Relaxed point defects in In3GaN4 (P63mc)

Each is one defect in a periodic cell, named by the atoms that it adds and removes. Nearby atoms may have rearranged, and its site needn't be the most stable one. Unless it was free, the lattice is the bulk crystal's, which may come from another functional.

In in place of one N atom (Ga12In37N47, charge -1, atomic moments summing to 0.7 μB), loosely relaxed in r2SCAN+rVV10:
96
Lattice="0 0 -11.1513 0 -11.9294 0 -10.3312 -5.9647 0" pbc="T T T"
In -1.687 -6.996 -11.037
N -3.543 -8.114 -10.783
N -8.476 -4.941 -10.555
N -1.623 -4.845 -10.64
N -6.856 -14.055 -10.54
N -8.716 -10.869 -10.507
N -5.081 -10.887 -10.535
N -1.844 -10.875 -10.525
N -5.287 -4.903 -10.499
N -0.008 -2.092 -10.515
N -10.231 -13.979 -10.407
N -3.45 -13.889 -10.312
N -6.912 -7.967 -10.319
In -3.785 -8.101 -8.636
Ga -10.014 -14.163 -8.497
In -1.802 -4.655 -8.473
In -6.782 -14.003 -8.384
Ga -3.467 -13.808 -8.375
In -5.204 -10.942 -8.367
In -1.766 -10.849 -8.357
Ga -6.979 -8.003 -8.377
In -8.475 -5.063 -8.399
In -0.022 -1.964 -8.354
In -8.71 -10.954 -8.348
In -5.142 -4.986 -8.326
N -10.212 -15.954 -7.77
N -8.587 -13.037 -7.774
N -1.842 -12.928 -7.756
N -6.948 -9.851 -7.761
N -5.067 -12.947 -7.73
N -8.526 -7.068 -7.726
N -5.416 -7.046 -7.733
N -3.53 -3.691 -7.707
In -1.676 -7.081 -7.588
N -3.514 -9.948 -7.534
N -6.857 -4.008 -7.532
N -0.028 -3.923 -7.511
In -10.309 -15.837 -5.603
In -8.65 -12.968 -5.601
In -5.133 -12.936 -5.582
In -1.751 -12.92 -5.599
In -6.902 -9.907 -5.602
Ga -3.452 -9.9 -5.581
In -8.566 -6.96 -5.58
In -5.143 -7.011 -5.576
Ga -6.866 -3.985 -5.6
Ga -0.02 -3.961 -5.558
In -3.392 -3.941 -5.557
N -6.873 -14.048 -4.973
N -8.724 -10.888 -4.988
N -5.073 -10.867 -4.986
N -1.816 -10.847 -5.008
N -10.323 -8.04 -4.976
In -1.67 -6.898 -5.038
N -8.483 -4.901 -4.962
N -5.241 -4.92 -4.993
N -3.482 -8.112 -4.778
N -6.883 -7.957 -4.757
N -3.437 -13.892 -4.741
N -1.59 -4.76 -4.714
N -10.224 -13.97 -4.59
In -6.876 -13.959 -2.818
Ga -3.444 -13.897 -2.812
In -8.63 -10.921 -2.826
In -5.153 -10.922 -2.841
In -1.734 -10.929 -2.85
Ga -6.899 -7.957 -2.828
In -8.565 -4.959 -2.81
In -5.194 -4.942 -2.841
In -0.003 -2.014 -2.826
Ga -10.262 -13.952 -2.68
In -3.482 -8.017 -2.613
In -1.69 -4.879 -2.576
N -10.322 -15.834 -2.152
N -5.064 -12.977 -2.191
N -6.883 -9.815 -2.182
N -8.506 -7.023 -2.192
N -5.32 -6.987 -2.194
N -1.821 -1.057 -2.177
N -8.66 -12.963 -2.147
N -1.59 -7.023 -2.13
N -3.497 -3.816 -2.144
N -3.437 -10.034 -1.984
N -6.879 -3.978 -1.961
N -10.251 -9.899 -1.928
Ga -3.461 -10.017 -0.069
In -5.288 -6.922 -0.062
In -10.326 -15.949 -0.02
In -8.574 -12.915 -0.013
In -5.136 -12.935 -0.04
In -1.753 -12.938 -0.015
Ga -10.288 -9.908 -0.01
In -6.894 -9.913 -0.02
In -8.596 -6.997 -0.04
Ga -6.887 -3.978 -0.025
In -3.508 -3.909 -0.005
